Relaxed surfaces of Tb15PdP14 (I4/m)

Miller indices refer to the conventional cell with roughly a = 9.0 Å, c = 17.1 Å. A slab's termination, or an adsorbate's site, needn't be the most stable one. Unless it was free, the lattice is the bulk crystal's, which may come from another functional.

A (001) slab (28 P, 2 Pd and 30 Tb atoms), relaxed in r2SCAN with the first 20 atoms held:
60
Lattice="9.0164 0 0 0 9.0164 0 0 0 29.6483" pbc="T T F"
Pd 0 0 13.404
Tb 6.242 0.927 13.404
P 3.599 1.804 13.404
Tb 0.927 2.774 13.404
P 7.213 3.599 13.404
Tb 4.508 4.508 13.404
P 1.804 5.418 13.404
Tb 8.09 6.242 13.404
P 5.418 7.213 13.404
Tb 2.774 8.09 13.404
P 6.319 0.899 16.245
P 0.899 2.698 16.245
P 4.508 4.508 16.248
P 8.118 6.319 16.245
P 2.698 8.118 16.245
Tb 3.594 1.797 16.257
Tb 7.22 3.594 16.257
Tb 1.797 5.422 16.257
Tb 5.422 7.22 16.257
Tb 0 0 16.353
P 0 0 7.669
P 3.608 1.801 7.676
P 7.215 3.608 7.676
P 1.801 5.409 7.676
P 5.409 7.215 7.676
Tb 6.299 0.905 7.798
Tb 0.905 2.718 7.798
Tb 4.508 4.508 7.813
Tb 8.112 6.299 7.798
Tb 2.718 8.112 7.798
Tb 0 0 10.444
Tb 3.598 1.808 10.543
Tb 7.208 3.598 10.543
Tb 1.808 5.418 10.543
Tb 5.418 7.208 10.543
P 6.319 0.899 10.57
P 0.899 2.698 10.57
P 4.508 4.508 10.561
P 8.117 6.319 10.57
P 2.698 8.117 10.57
P 0 0 19.121
Tb 6.307 0.913 19.085
P 3.607 1.801 19.107
Tb 0.913 2.709 19.085
P 7.216 3.607 19.107
Tb 4.508 4.508 19.097
P 1.801 5.409 19.107
Tb 8.103 6.307 19.085
P 5.409 7.216 19.107
Tb 2.709 8.103 19.085
Tb 3.576 1.714 21.825
Tb 7.302 3.576 21.825
Tb 1.714 5.441 21.825
Tb 5.441 7.302 21.825
Tb 0 0 21.85
P 6.309 0.924 22.006
P 0.924 2.707 22.006
P 8.092 6.309 22.006
P 2.707 8.092 22.006
Pd 4.508 4.508 22.113

A (001) slab (28 P, 2 Pd and 30 Tb atoms), relaxed in r2SCAN:
60
Lattice="9.0164 0 0 0 9.0164 0 0 0 29.8325" pbc="T T F"
P 4.508 4.508 7.74
Tb 0 0 7.845
P 6.317 0.899 7.768
P 0.899 2.699 7.768
P 8.117 6.317 7.768
P 2.699 8.117 7.768
Tb 3.601 1.81 7.886
Tb 7.206 3.601 7.886
Tb 1.81 5.416 7.886
Tb 5.416 7.206 7.886
Tb 6.244 0.925 10.625
P 3.594 1.803 10.641
Tb 0.925 2.772 10.625
P 7.213 3.594 10.641
Tb 4.508 4.508 10.626
P 1.803 5.423 10.641
Tb 8.091 6.244 10.625
P 5.423 7.213 10.641
Tb 2.772 8.091 10.625
Pd 0 0 10.695
P 6.321 0.898 13.474
Tb 3.593 1.792 13.497
P 0.898 2.695 13.474
Tb 7.224 3.593 13.497
P 4.508 4.508 13.456
Tb 1.792 5.424 13.497
P 8.118 6.321 13.474
Tb 5.424 7.224 13.497
P 2.695 8.118 13.474
Tb 0 0 13.633
Tb 4.508 4.508 16.199
Tb 6.3 0.916 16.336
Tb 0.916 2.716 16.336
Tb 8.101 6.3 16.336
Tb 2.716 8.101 16.336
P 0 0 16.376
P 3.61 1.813 16.359
P 7.204 3.61 16.359
P 1.813 5.406 16.359
P 5.406 7.204 16.359
Pd 4.508 4.508 19.138
Tb 0 0 19.207
P 6.311 0.914 19.191
Tb 3.583 1.736 19.207
P 0.914 2.705 19.191
Tb 7.28 3.583 19.207
Tb 1.736 5.433 19.207
P 8.102 6.311 19.191
Tb 5.433 7.28 19.207
P 2.705 8.102 19.191
Tb 6.318 0.907 21.947
Tb 0.907 2.698 21.947
Tb 8.109 6.318 21.947
Tb 2.698 8.109 21.947
Tb 4.508 4.508 21.988
P 0 0 22.093
P 3.609 1.809 22.065
P 7.207 3.609 22.065
P 1.809 5.407 22.065
P 5.407 7.207 22.065

A (130) slab (56 P, 4 Pd and 60 Tb atoms), relaxed in r2SCAN:
120
Lattice="16.6259 0 0 7.8227 14.6706 0 0 0 24.0807" pbc="T T F"
Pd -0.002 -0.001 7.614
P 12.735 0.968 7.722
P 8.802 1.961 7.741
P 4.903 2.942 7.734
P 17.599 3.888 7.716
P 13.687 4.9 7.73
P 9.782 5.869 7.738
P 5.872 6.844 7.741
P 18.581 7.825 7.725
P 14.666 8.8 7.72
P 10.764 9.772 7.73
P 6.847 10.782 7.722
P 15.647 12.714 7.725
P 11.712 13.699 7.716
Tb 7.343 4.406 7.832
P 19.548 11.73 7.75
Tb 6.373 0.48 7.88
Tb 2.534 1.521 7.866
Tb 15.097 2.54 7.885
Tb 11.239 3.422 7.88
Tb 3.422 5.398 7.88
Tb 16.152 6.36 7.865
Tb 12.224 7.335 7.855
Tb 8.307 8.307 7.88
Tb 21.019 9.285 7.874
Tb 17.118 10.271 7.867
Tb 13.212 11.259 7.865
Tb 9.344 12.127 7.885
Tb 21.909 13.147 7.902
Tb 18.082 14.178 7.874
Tb 14.678 8.807 10.492
P 6.361 0.504 10.626
Tb 12.724 0.974 10.608
P 2.442 1.465 10.612
Tb 8.847 1.879 10.6
P 15.157 2.446 10.623
Tb 4.832 2.899 10.605
P 11.232 3.428 10.626
Tb 17.596 3.912 10.595
Tb 13.7 4.9 10.622
P 3.438 5.376 10.626
Tb 9.851 5.911 10.586
P 16.134 6.365 10.628
Tb 5.821 6.922 10.6
P 12.238 7.344 10.631
Tb 18.568 7.828 10.612
P 8.309 8.298 10.626
P 21.022 9.298 10.635
Tb 10.77 9.783 10.622
P 17.111 10.268 10.632
Tb 6.846 10.769 10.608
P 13.208 11.242 10.628
Tb 19.555 11.734 10.624
P 9.29 12.223 10.623
Tb 15.644 12.701 10.612
P 21.999 13.201 10.647
Tb 11.731 13.686 10.595
P 18.096 14.175 10.635
Tb 24.439 14.665 10.56
Pd 7.342 4.406 10.654
P 0.004 0.003 13.434
P 4.893 2.936 13.449
P 17.607 3.906 13.446
P 9.766 5.86 13.45
Pd 14.661 8.798 13.427
P 11.731 13.699 13.446
Tb 6.36 0.503 13.469
P 12.714 0.98 13.458
Tb 2.448 1.469 13.457
P 8.796 1.961 13.452
Tb 15.158 2.434 13.473
Tb 11.234 3.421 13.459
P 13.694 4.906 13.455
Tb 3.436 5.375 13.469
Tb 16.183 6.282 13.481
P 5.869 6.839 13.452
Tb 12.152 7.292 13.495
P 18.566 7.828 13.455
Tb 8.304 8.303 13.459
Tb 21.033 9.292 13.486
P 10.772 9.776 13.455
Tb 17.172 10.304 13.476
P 6.847 10.757 13.458
Tb 13.157 11.324 13.481
P 19.562 11.738 13.469
Tb 9.28 12.23 13.473
P 15.643 12.7 13.455
Tb 22.013 13.209 13.521
Tb 18.095 14.188 13.486
Tb 7.326 4.396 13.588
Tb 0.095 0.057 16.179
Tb 12.659 1.077 16.196
Tb 8.792 1.944 16.216
Tb 4.886 2.932 16.214
Tb 17.611 3.919 16.207
Tb 13.696 4.897 16.2
Tb 9.78 5.868 16.225
Tb 5.852 6.843 16.216
Tb 18.582 7.805 16.201
Tb 14.661 8.797 16.249
Tb 10.765 9.782 16.2
Tb 6.906 10.664 16.196
Tb 19.47 11.683 16.215
Tb 15.63 12.724 16.201
Tb 11.744 13.696 16.207
P 2.456 1.474 16.331
P 16.132 6.36 16.339
P 12.222 7.334 16.343
P 17.1 10.261 16.347
P 13.202 11.242 16.339
P 6.357 0.489 16.356
P 15.157 2.422 16.359
P 11.24 3.432 16.351
P 7.338 4.403 16.36
P 3.422 5.379 16.356
P 8.317 8.304 16.351
P 21.031 9.315 16.365
P 9.268 12.235 16.359
P 18.115 14.175 16.365
Pd 22.005 13.204 16.467
